Relaxed structures from a DFT study of an O vacancy holding one H in amorphous In-Zn oxide (In:Zn = 2:1)

They can include metastable forms and reference structures, such as a clean host or a free molecule. Learned potentials proposed many of the starting structures, and made any amorphous part.

A periodic cell (HIn48O95Zn24, charge +1), relaxed in r2SCAN:
168
Lattice="13.0295 0 0 0 13.0295 0 0 0 13.0295" pbc="T T T"
O 0.38 11.794 0.125
In 8.989 6.327 0.156
O 0.125 2.282 0.255
O 9.409 2.712 0.308
O 10.961 5.396 0.331
O 6.814 6.279 0.547
O 0.413 6.75 0.624
In 7.647 1.652 0.712
In 2.13 2.261 0.762
Zn 1.757 5.311 0.793
O 10.114 8.077 0.837
O 4.247 1.973 1.036
O 3.254 6.626 0.975
In 12.291 10.319 1.034
O 5.311 10.291 1.13
Zn 2.074 11.902 1.062
In 12.381 0.528 1.237
Zn 4.784 0.07 1.306
In 6.472 8.389 1.298
In 1.775 8.275 1.447
O 7.97 10.071 1.423
O 6.79 12.799 1.518
In 10.715 3.706 1.628
In 6.962 4.5 1.648
In 11.711 6.812 1.807
O 1.507 0.577 1.934
O 2.273 3.964 2.024
O 8.924 5.085 2.147
O 11.424 11.839 2.086
O 12.776 8.796 2.317
O 2.258 10.29 2.26
O 11.37 1.919 2.488
O 6.765 2.485 2.474
Zn 9.342 8.961 2.511
Zn 4.724 2.838 2.696
O 5.325 4.78 2.906
O 11.878 4.954 2.895
In 3.919 6.405 2.912
O 7.801 7.807 2.977
In 4.37 10.373 2.967
O 4.21 12.487 3.024
O 5.068 8.183 3.059
In 7.676 11.521 3.059
O 2.097 7.37 3.406
O 10.562 7.604 3.457
O 8.818 0.213 3.583
Zn 2.628 0.444 3.568
Zn 10.498 11.852 3.727
Zn 2.276 3.803 3.925
In 9.009 6.21 3.949
O 3.383 2.228 3.983
O 9.316 10.357 3.974
Zn 1.662 10.732 4.107
In 10.475 1.634 4.312
In 7.35 1.688 4.344
O 6.241 10.558 4.256
In 12.198 8.573 4.397
O 8.911 2.996 4.569
In 6.532 8.353 4.617
O 3.569 5.412 4.765
O 1.507 12.514 4.835
In 12.135 4.694 4.926
O 3.57 10.444 4.914
In 5.583 4.897 5.119
O 7.152 6.249 5.078
O 11.317 12.923 5.088
In 1.749 6.452 5.262
O 12.718 6.733 5.299
O 0.779 9.522 5.322
H 6.856 0.198 5.39
O 5.894 2.876 5.386
O 1.22 4.339 5.453
O 10.2 5.581 5.593
Zn 5.132 11.627 5.57
Zn 0.032 0.429 5.674
Zn 4.228 1.878 5.661
O 11.471 2.907 5.69
Zn 9.311 9.751 5.902
O 11.125 9.095 6.145
O 4.159 0.087 6.289
O 7.782 8.556 6.292
In 3.049 9.154 6.378
In 9.556 3.675 6.479
Zn 2.401 12.41 6.632
O 4.966 8.326 6.74
O 1.155 1.566 6.767
In 11.28 6.994 7.043
Zn 10.696 12.556 7.048
O 9.391 1.013 7.095
O 7.729 4.307 7.149
O 2.33 7.326 7.074
O 5.451 5.47 7.221
O 9.183 11.232 7.202
In 1.955 3.49 7.336
In 7.549 6.38 7.3
In 12.928 10.104 7.277
In 7.637 12.816 7.277
Zn 6.45 9.448 7.404
O 2.049 10.59 7.447
O 5.972 11.349 7.391
O 12.594 12.208 7.388
O 3.915 2.717 7.467
In 5.987 3.39 7.769
O 12.675 5.428 7.779
O 6.405 1.337 7.978
O 9.454 6.832 8.029
Zn 4.376 0.81 8.185
In 4.131 6.72 8.169
O 12.665 8.2 8.161
O 10.154 3.727 8.434
Zn 1.008 6.626 8.548
In 0.612 0.761 8.644
O 2.665 5.202 8.699
O 2.58 12.976 8.736
Zn 9.965 1.797 8.754
In 12.11 3.832 8.947
O 7.094 9.596 9.217
O 11.867 1.653 9.311
O 1.127 3.042 9.271
In 9.069 10.699 9.307
Zn 2.13 10.914 9.337
O 7.718 12.399 9.44
O 6.986 6.531 9.585
In 5.731 11.389 9.611
O 0.296 10.428 9.729
O 6.13 3.265 9.88
O 4.195 7.816 9.934
O 10.665 12.03 9.868
O 10.096 9.034 9.963
O 5.011 0.348 10.083
In 6.922 1.338 10.135
In 9.26 6.899 10.059
In 12.293 8.595 10.229
O 9.012 1.914 10.434
O 3.663 10.957 10.396
In 2.618 4.093 10.512
O 0.924 7.178 10.455
In 6.316 8.309 10.68
O 0.868 0.3 10.782
O 11.205 6.897 10.913
In 3.079 0.163 10.964
O 11.66 3.847 11.049
In 6.674 4.861 11.017
Zn 2.565 7.977 10.984
In 12.42 11.747 11.148
In 9.514 0.04 11.308
In 12.571 1.937 11.356
O 8.729 5.152 11.383
Zn 9.713 3.458 11.49
O 6.041 10.505 11.49
O 3.079 2.273 11.632
O 4.515 4.867 11.565
O 8.241 7.885 11.756
In 12.574 5.686 11.861
O 8.931 11.116 11.896
O 1.365 4.654 12.038
O 7.467 0.43 12.062
In 9.774 9.272 12.129
O 11.812 9.814 12.099
O 11.352 0.381 12.261
Zn 4.758 2.979 12.416
In 4.119 10.193 12.389
O 5.286 8.173 12.505
Zn 4.588 6.421 12.647
O 2.377 9.052 12.573
O 6.607 3.403 12.828
O 3.579 12.308 12.89
In 7.148 11.418 12.96

A periodic cell (HIn48O95Zn24, charge +1), relaxed in HSE06:
168
Lattice="13.0295 0 0 0 13.0295 0 0 0 13.0295" pbc="T T T"
In 8.986 6.343 0.137
O 0.375 11.789 0.127
O 0.167 2.247 0.224
O 9.388 2.724 0.319
O 10.939 5.405 0.327
O 6.869 6.304 0.579
O 0.398 6.748 0.628
In 7.63 1.667 0.703
In 2.139 2.237 0.783
Zn 1.741 5.301 0.79
O 10.1 8.086 0.822
O 4.245 1.971 1.033
O 3.248 6.612 0.982
In 12.286 10.327 1.032
O 5.276 10.264 1.141
Zn 2.067 11.885 1.07
In 12.384 0.534 1.226
Zn 4.772 0.054 1.302
In 6.466 8.391 1.298
O 7.926 10.07 1.441
In 1.766 8.265 1.455
O 6.781 12.797 1.505
In 10.676 3.727 1.637
In 6.969 4.514 1.648
In 11.696 6.818 1.789
O 1.501 0.567 1.94
O 2.243 3.945 2.018
O 11.441 11.852 2.078
O 8.92 5.069 2.175
O 12.767 8.802 2.304
O 2.259 10.269 2.273
O 11.361 1.935 2.457
O 6.78 2.488 2.473
Zn 9.338 8.969 2.499
Zn 4.742 2.836 2.693
O 5.334 4.785 2.898
O 11.858 4.966 2.885
In 3.931 6.41 2.906
O 7.821 7.8 2.974
In 4.361 10.358 2.976
O 4.191 12.458 3.013
O 5.092 8.168 3.075
In 7.66 11.528 3.056
O 2.104 7.351 3.398
O 10.568 7.599 3.436
O 8.809 0.209 3.564
Zn 2.63 0.441 3.571
Zn 10.474 11.882 3.695
Zn 2.296 3.8 3.926
In 9.017 6.215 3.944
O 3.399 2.224 3.984
O 9.306 10.37 3.958
Zn 1.679 10.707 4.13
O 6.241 10.557 4.246
In 7.367 1.692 4.339
In 10.502 1.656 4.29
In 12.191 8.547 4.39
O 8.928 2.969 4.586
In 6.584 8.364 4.58
O 3.584 5.419 4.748
O 1.526 12.499 4.843
In 12.143 4.716 4.906
O 3.586 10.383 4.935
In 5.588 4.907 5.12
O 7.154 6.255 5.077
O 11.312 12.946 5.067
In 1.765 6.45 5.257
O 12.736 6.726 5.297
O 0.729 9.533 5.312
H 6.866 0.214 5.383
O 5.913 2.893 5.37
O 1.237 4.344 5.464
O 10.205 5.595 5.581
Zn 5.133 11.606 5.584
Zn 0.04 0.393 5.672
Zn 4.267 1.87 5.655
O 11.477 2.94 5.652
Zn 9.302 9.75 5.889
O 11.1 9.054 6.121
O 4.169 0.08 6.288
O 7.751 8.566 6.284
In 3.078 9.153 6.449
In 9.572 3.697 6.465
Zn 2.408 12.421 6.643
O 1.15 1.55 6.778
O 4.933 8.327 6.898
In 11.266 7.003 7.047
Zn 10.684 12.549 7.01
O 9.383 0.987 7.117
O 7.741 4.308 7.139
O 2.329 7.316 7.063
O 5.455 5.464 7.225
In 12.926 10.1 7.246
O 9.178 11.219 7.207
In 1.974 3.467 7.33
In 7.541 6.367 7.299
In 7.638 12.812 7.293
Zn 6.451 9.449 7.433
O 2.035 10.588 7.448
O 5.985 11.356 7.405
O 12.58 12.187 7.38
O 3.933 2.717 7.453
In 6.01 3.386 7.763
O 12.631 5.46 7.816
O 6.416 1.338 7.981
O 9.436 6.834 8.029
Zn 4.388 0.811 8.183
In 4.129 6.698 8.201
O 12.638 8.235 8.152
O 10.179 3.704 8.402
Zn 0.993 6.641 8.534
In 0.608 0.756 8.644
O 2.67 5.185 8.7
O 2.577 12.982 8.744
Zn 9.976 1.791 8.757
In 12.113 3.835 8.95
O 1.122 3.055 9.244
O 11.883 1.653 9.315
O 7.09 9.607 9.25
In 9.076 10.708 9.296
Zn 2.12 10.936 9.34
O 7.717 12.388 9.45
O 6.983 6.529 9.589
In 5.737 11.39 9.633
O 0.299 10.434 9.766
O 6.175 3.26 9.867
O 10.654 12.019 9.907
O 4.19 7.76 9.982
O 10.092 9.05 9.959
O 5.016 0.346 10.082
In 6.933 1.329 10.131
In 9.26 6.906 10.053
In 12.284 8.613 10.219
O 9.02 1.897 10.439
O 0.905 7.212 10.43
O 3.672 10.949 10.391
In 2.596 4.09 10.508
In 6.318 8.298 10.68
O 0.869 0.295 10.771
O 11.2 6.913 10.907
In 3.084 0.17 10.962
O 11.667 3.843 11.046
In 6.676 4.857 11.002
Zn 2.538 7.989 10.989
In 12.421 11.747 11.16
In 9.517 0.036 11.329
In 12.567 1.926 11.348
O 8.72 5.157 11.375
Zn 9.705 3.457 11.496
O 4.528 4.87 11.55
O 6.039 10.523 11.514
O 3.075 2.283 11.62
O 8.257 7.89 11.728
In 12.553 5.697 11.855
O 1.357 4.707 12.007
O 8.954 11.134 11.973
O 7.473 0.442 12.065
In 9.776 9.278 12.111
O 11.803 9.819 12.109
O 11.356 0.39 12.261
Zn 4.745 3.001 12.421
In 4.123 10.196 12.389
O 5.315 8.164 12.504
Zn 4.54 6.443 12.611
O 2.404 9.039 12.599
O 6.598 3.423 12.844
O 3.562 12.304 12.879
In 7.154 11.422 12.967

A periodic cell (In48O96Zn24), relaxed in r2SCAN:
168
Lattice="13.0295 0 0 0 13.0295 0 0 0 13.0295" pbc="T T T"
In 7.152 11.407 0.048
O 0.426 11.806 0.108
O 0.179 2.302 0.228
In 8.97 6.354 0.177
O 9.432 2.708 0.329
O 10.959 5.431 0.327
O 6.784 6.285 0.551
O 0.408 6.756 0.627
In 7.69 1.623 0.774
In 2.164 2.277 0.767
Zn 1.751 5.315 0.794
O 10.083 8.103 0.86
O 4.264 1.984 1.044
O 3.257 6.618 0.958
In 12.35 10.338 1.038
O 5.25 10.29 1.148
Zn 2.106 11.913 1.082
In 12.424 0.562 1.23
Zn 4.782 0.068 1.317
In 6.444 8.409 1.343
In 1.781 8.27 1.444
In 10.726 3.749 1.621
In 6.957 4.503 1.641
O 7.878 10.078 1.561
O 6.758 12.815 1.597
In 11.69 6.865 1.804
O 1.529 0.597 1.934
O 2.279 3.983 2.041
O 8.92 5.099 2.135
O 11.546 11.864 2.118
O 12.77 8.792 2.318
O 2.226 10.285 2.265
O 11.498 2.012 2.479
O 6.767 2.511 2.475
Zn 9.272 9.018 2.556
Zn 4.739 2.829 2.713
O 5.327 4.771 2.918
O 11.838 5.02 2.912
In 3.9 6.365 2.901
O 7.794 7.762 3
In 4.346 10.348 3.005
O 4.159 12.464 3.009
O 5.039 8.132 3.059
O 8.962 0.359 3.325
In 7.592 11.668 3.307
O 2.083 7.344 3.393
O 10.53 7.657 3.471
Zn 2.62 0.455 3.587
Zn 10.468 11.925 3.65
Zn 2.28 3.808 3.945
O 3.391 2.236 3.999
In 9.02 6.204 3.957
O 9.287 10.445 4.019
Zn 1.633 10.749 4.109
In 10.503 1.686 4.242
O 6.171 10.405 4.25
In 7.392 1.712 4.324
In 12.171 8.59 4.406
O 8.93 3.05 4.557
In 6.516 8.306 4.635
O 3.572 5.415 4.783
O 1.479 12.538 4.839
In 12.136 4.718 4.933
O 3.518 10.494 4.939
In 5.581 4.885 5.132
O 7.161 6.221 5.105
O 6.934 12.884 5.14
O 11.309 12.966 5.061
In 1.752 6.473 5.27
O 12.719 6.755 5.311
O 0.729 9.559 5.316
O 5.915 2.865 5.393
O 1.221 4.36 5.462
Zn 5.246 11.74 5.536
O 10.203 5.587 5.614
Zn 0.018 0.473 5.674
Zn 4.25 1.87 5.674
O 11.485 2.918 5.672
Zn 9.301 9.755 5.902
O 11.105 9.084 6.172
O 4.121 0.092 6.306
O 7.791 8.54 6.308
In 3.112 9.173 6.399
In 9.568 3.65 6.49
Zn 2.415 12.333 6.595
O 4.995 8.295 6.744
O 1.117 1.614 6.783
Zn 10.684 12.593 6.974
O 9.377 1.042 7.102
In 11.281 7.002 7.058
O 2.345 7.349 7.075
O 7.751 4.293 7.187
O 5.463 5.449 7.239
O 9.207 11.241 7.198
In 7.621 12.799 7.211
In 7.564 6.367 7.315
In 12.918 10.112 7.276
In 1.963 3.498 7.35
Zn 6.464 9.457 7.408
O 5.93 11.328 7.446
O 12.576 12.216 7.381
O 3.922 2.719 7.479
O 2.042 10.566 7.461
In 6.005 3.365 7.777
O 12.684 5.439 7.792
O 6.411 1.313 7.98
O 9.464 6.829 8.055
Zn 4.384 0.782 8.184
In 4.145 6.712 8.173
O 12.671 8.211 8.172
O 10.171 3.712 8.444
In 0.618 0.742 8.635
Zn 1.018 6.643 8.551
O 2.67 5.211 8.701
O 2.582 12.959 8.747
Zn 9.972 1.777 8.776
In 12.123 3.832 8.951
O 7.127 9.583 9.23
O 11.881 1.648 9.31
O 1.137 3.054 9.296
In 9.095 10.709 9.266
Zn 2.145 10.919 9.347
O 7.744 12.387 9.451
O 6.999 6.526 9.602
In 5.763 11.384 9.636
O 0.304 10.448 9.734
O 6.157 3.241 9.89
O 4.214 7.815 9.931
O 10.657 12.011 9.941
O 10.104 9.059 9.986
O 5.021 0.344 10.091
In 6.945 1.309 10.145
In 9.27 6.908 10.08
In 12.316 8.612 10.241
O 3.687 10.938 10.4
O 9.03 1.897 10.463
In 2.638 4.102 10.521
O 0.946 7.196 10.456
In 6.336 8.315 10.695
O 0.882 0.307 10.778
O 11.227 6.907 10.897
In 3.089 0.171 10.965
In 6.692 4.847 11.017
Zn 2.593 7.98 10.991
O 11.665 3.853 11.056
In 12.437 11.757 11.168
In 12.596 1.948 11.343
In 9.517 0.028 11.375
O 8.742 5.157 11.405
Zn 9.718 3.454 11.508
O 6.089 10.528 11.53
O 3.109 2.284 11.631
O 4.536 4.867 11.564
O 8.259 7.898 11.763
In 12.579 5.696 11.863
O 1.376 4.677 12.033
O 7.467 0.425 12.109
In 9.793 9.295 12.142
O 11.847 9.803 12.116
O 9.007 11.167 12.143
O 11.382 0.407 12.276
Zn 4.796 2.964 12.409
In 4.133 10.202 12.388
O 5.294 8.185 12.508
O 2.384 9.056 12.575
Zn 4.634 6.416 12.665
O 6.636 3.396 12.83
O 3.586 12.325 12.883

A periodic cell (HIn48O95Zn24, charge +1), relaxed in r2SCAN:
168
Lattice="13.0295 0 0 0 13.0295 0 0 0 13.0295" pbc="T T T"
O 0.4 11.799 0.101
In 8.996 6.317 0.151
O 0.128 2.276 0.273
O 9.4 2.708 0.298
O 10.957 5.374 0.332
O 6.842 6.277 0.566
O 0.405 6.747 0.612
In 7.621 1.68 0.707
In 2.144 2.246 0.777
Zn 1.74 5.297 0.778
O 10.134 8.057 0.821
O 3.229 6.625 0.953
In 12.332 10.302 0.995
O 4.27 1.954 1.052
O 5.349 10.299 1.137
Zn 2.087 11.904 1.059
In 12.387 0.516 1.227
Zn 4.825 0.059 1.336
In 6.48 8.361 1.287
O 8.013 10.023 1.34
In 1.767 8.269 1.44
O 6.88 12.775 1.542
In 10.7 3.687 1.633
In 6.965 4.5 1.681
In 11.718 6.78 1.806
O 1.508 0.566 1.947
O 2.279 3.965 2.013
O 11.441 11.81 2.053
O 8.933 5.073 2.172
O 12.77 8.791 2.305
O 2.253 10.287 2.253
O 11.289 1.859 2.476
O 6.787 2.477 2.522
Zn 9.373 8.913 2.49
Zn 4.747 2.821 2.716
O 5.313 4.781 2.916
O 11.901 4.914 2.888
In 3.898 6.394 2.885
O 7.797 7.827 2.994
O 5.057 8.169 3.04
In 4.358 10.342 2.956
In 7.661 11.372 2.992
O 4.225 12.463 3.035
O 2.082 7.373 3.39
O 10.578 7.569 3.45
Zn 2.644 0.433 3.577
O 8.882 0.001 3.779
Zn 10.69 11.702 3.758
Zn 2.263 3.81 3.916
O 9.362 10.314 3.946
O 3.367 2.231 3.977
In 8.994 6.22 3.958
Zn 1.664 10.736 4.103
O 6.241 10.527 4.254
In 10.536 1.658 4.371
In 12.199 8.571 4.386
In 7.185 1.673 4.512
O 8.877 2.88 4.623
In 6.497 8.334 4.64
H 8.789 12.782 4.716
O 3.541 5.439 4.754
In 12.131 4.711 4.929
O 3.571 10.464 4.907
O 1.519 12.511 4.85
In 5.541 4.961 5.135
O 7.146 6.255 5.086
O 11.333 12.903 5.096
In 1.741 6.475 5.26
O 12.71 6.744 5.304
O 0.779 9.522 5.31
O 1.212 4.358 5.441
O 5.792 2.966 5.482
Zn 5.141 11.692 5.508
O 10.189 5.577 5.591
Zn 0.048 0.409 5.708
Zn 4.132 1.936 5.703
O 11.474 2.941 5.729
Zn 9.313 9.733 5.908
O 11.134 9.098 6.136
O 4.153 0.12 6.275
O 7.789 8.549 6.297
In 3.079 9.156 6.363
In 9.526 3.683 6.488
Zn 2.43 12.367 6.639
O 4.994 8.324 6.681
O 1.124 1.612 6.769
In 11.276 6.991 7.044
O 9.434 0.994 7.103
O 2.331 7.345 7.073
Zn 10.719 12.53 7.147
O 7.714 4.329 7.177
O 5.438 5.507 7.244
O 9.179 11.229 7.186
In 7.614 12.854 7.23
In 1.911 3.533 7.346
In 7.541 6.4 7.315
In 12.942 10.09 7.273
Zn 6.456 9.483 7.371
O 5.95 11.369 7.356
O 12.622 12.199 7.4
O 3.86 2.736 7.527
O 2.063 10.562 7.452
In 5.951 3.422 7.779
O 12.685 5.418 7.774
O 6.383 1.364 7.969
O 9.457 6.834 8.034
Zn 4.359 0.83 8.187
In 4.113 6.738 8.185
O 12.658 8.193 8.162
O 10.143 3.731 8.44
In 0.632 0.786 8.646
Zn 1.001 6.634 8.557
O 2.641 5.228 8.714
O 2.576 12.96 8.716
Zn 9.97 1.8 8.757
In 12.098 3.832 8.947
O 7.072 9.61 9.198
O 11.872 1.653 9.32
O 1.118 3.048 9.292
In 9.045 10.712 9.3
Zn 2.123 10.919 9.338
O 7.697 12.416 9.401
O 6.979 6.546 9.596
In 5.715 11.399 9.586
O 0.287 10.428 9.72
O 10.655 12.055 9.826
O 6.116 3.272 9.892
O 4.179 7.847 9.935
O 10.077 9.045 9.963
O 5 0.354 10.078
In 6.914 1.344 10.119
In 9.248 6.911 10.062
In 12.269 8.604 10.225
O 9.002 1.922 10.43
O 3.648 10.974 10.412
In 2.617 4.088 10.514
O 0.905 7.196 10.464
In 6.313 8.326 10.676
O 0.882 0.31 10.782
O 11.189 6.905 10.919
In 3.085 0.155 10.978
O 11.654 3.849 11.05
In 6.669 4.869 11.024
Zn 2.54 8.009 10.978
In 12.415 11.764 11.121
In 9.517 0.059 11.294
In 12.59 1.953 11.36
O 8.725 5.156 11.378
Zn 9.711 3.463 11.484
O 6.034 10.509 11.472
O 4.502 4.868 11.558
O 3.075 2.27 11.653
O 8.229 7.895 11.761
O 8.922 11.13 11.841
In 12.564 5.691 11.851
O 1.347 4.647 12.025
O 7.449 0.444 12.06
In 9.755 9.282 12.137
O 11.792 9.836 12.076
O 11.358 0.38 12.247
Zn 4.753 2.981 12.426
In 4.128 10.198 12.398
O 5.28 8.172 12.505
Zn 4.539 6.439 12.605
O 2.374 9.07 12.579
O 6.594 3.424 12.847
In 7.153 11.43 12.924
O 3.61 12.308 12.911

A periodic cell (HIn48O95Zn24, charge +1), relaxed in HSE06:
168
Lattice="13.0295 0 0 0 13.0295 0 0 0 13.0295" pbc="T T T"
In 8.99 6.337 0.132
O 0.404 11.79 0.097
O 0.181 2.244 0.236
O 9.377 2.715 0.318
O 10.931 5.386 0.327
O 6.895 6.299 0.601
O 0.39 6.742 0.614
In 7.599 1.69 0.714
In 2.16 2.226 0.795
Zn 1.724 5.287 0.774
O 10.114 8.069 0.807
O 4.27 1.954 1.049
O 3.225 6.611 0.96
In 12.338 10.308 0.994
O 5.3 10.263 1.147
Zn 2.084 11.887 1.069
In 12.403 0.525 1.218
Zn 4.806 0.043 1.333
In 6.468 8.362 1.291
In 1.757 8.255 1.448
O 7.953 10.021 1.375
O 6.852 12.769 1.531
In 10.663 3.712 1.64
In 6.971 4.511 1.688
In 11.7 6.79 1.786
O 1.51 0.558 1.949
O 2.25 3.949 2.01
O 11.496 11.821 2.061
O 8.928 5.051 2.206
O 12.759 8.79 2.291
O 2.249 10.265 2.267
O 11.316 1.894 2.444
O 6.795 2.481 2.53
Zn 9.36 8.92 2.481
Zn 4.768 2.817 2.716
O 5.319 4.79 2.912
O 11.879 4.933 2.877
In 3.908 6.398 2.881
O 7.815 7.806 2.991
In 4.344 10.323 2.968
In 7.64 11.39 2.997
O 4.195 12.43 3.022
O 5.079 8.15 3.063
O 2.088 7.355 3.384
O 10.578 7.564 3.429
Zn 2.644 0.434 3.582
Zn 10.663 11.723 3.727
O 8.941 13.017 3.666
Zn 2.28 3.808 3.919
O 9.347 10.32 3.937
O 3.384 2.23 3.98
In 9.005 6.217 3.957
Zn 1.676 10.716 4.125
O 6.236 10.516 4.243
In 10.557 1.678 4.323
In 12.181 8.544 4.379
In 7.178 1.655 4.54
O 8.883 2.836 4.641
In 6.558 8.341 4.6
H 8.77 12.855 4.606
O 3.553 5.45 4.742
In 12.138 4.73 4.908
O 3.582 10.404 4.929
O 1.534 12.503 4.859
In 5.541 4.975 5.138
O 7.147 6.26 5.089
O 11.329 12.932 5.071
In 1.752 6.475 5.255
O 12.724 6.735 5.302
O 0.706 9.549 5.293
O 5.806 2.992 5.478
O 1.227 4.364 5.455
Zn 5.152 11.677 5.521
O 10.191 5.581 5.583
Zn 0.054 0.388 5.701
Zn 4.175 1.924 5.697
O 11.479 2.963 5.672
Zn 9.302 9.73 5.898
O 11.1 9.046 6.117
O 4.159 0.11 6.276
O 7.756 8.557 6.291
In 3.116 9.159 6.44
In 9.54 3.678 6.469
Zn 2.433 12.373 6.647
O 1.108 1.604 6.784
O 4.962 8.319 6.856
In 11.261 6.997 7.049
O 9.423 0.978 7.132
O 2.33 7.338 7.06
Zn 10.704 12.534 7.072
O 7.732 4.325 7.172
In 12.933 10.088 7.24
O 9.178 11.22 7.186
In 7.613 12.857 7.219
In 1.931 3.509 7.342
O 5.444 5.498 7.252
In 7.537 6.38 7.316
Zn 6.457 9.481 7.406
O 5.962 11.373 7.372
O 12.601 12.179 7.389
O 3.876 2.734 7.514
O 2.043 10.558 7.45
In 5.976 3.414 7.772
O 12.639 5.453 7.813
O 6.395 1.362 7.976
O 9.438 6.839 8.036
Zn 4.371 0.828 8.186
In 4.113 6.718 8.212
O 12.631 8.23 8.152
O 10.173 3.7 8.402
Zn 0.988 6.649 8.543
In 0.624 0.777 8.645
O 2.644 5.215 8.711
O 2.57 12.965 8.718
Zn 9.985 1.786 8.772
In 12.101 3.836 8.953
O 7.074 9.622 9.234
O 11.892 1.654 9.331
O 1.115 3.064 9.269
In 9.061 10.733 9.282
Zn 2.113 10.942 9.338
O 7.698 12.407 9.406
O 6.977 6.543 9.602
In 5.73 11.402 9.606
O 0.292 10.437 9.757
O 6.163 3.265 9.88
O 10.645 12.045 9.889
O 4.172 7.79 9.982
O 10.073 9.07 9.957
O 5.005 0.351 10.078
In 6.93 1.332 10.115
In 9.248 6.921 10.057
In 12.261 8.624 10.213
O 9.014 1.904 10.445
O 0.884 7.228 10.439
O 3.658 10.967 10.402
In 2.599 4.088 10.509
In 6.317 8.317 10.677
O 0.888 0.305 10.77
O 11.184 6.925 10.913
In 3.091 0.162 10.975
O 11.66 3.847 11.05
In 6.671 4.863 11.009
Zn 2.512 8.02 10.981
In 12.42 11.764 11.138
In 9.523 0.058 11.336
In 12.591 1.944 11.353
O 8.716 5.161 11.372
Zn 9.702 3.462 11.499
O 4.515 4.872 11.54
O 6.032 10.526 11.497
O 3.077 2.281 11.641
O 8.246 7.902 11.734
In 12.544 5.705 11.844
O 8.953 11.153 11.948
O 1.342 4.705 11.993
O 7.454 0.456 12.071
In 9.763 9.29 12.115
O 11.791 9.835 12.089
O 11.37 0.393 12.258
Zn 4.746 3 12.429
In 4.129 10.199 12.394
O 5.31 8.158 12.501
Zn 4.492 6.458 12.569
O 2.401 9.053 12.602
O 6.586 3.443 12.865
In 7.154 11.433 12.937
O 3.592 12.303 12.896
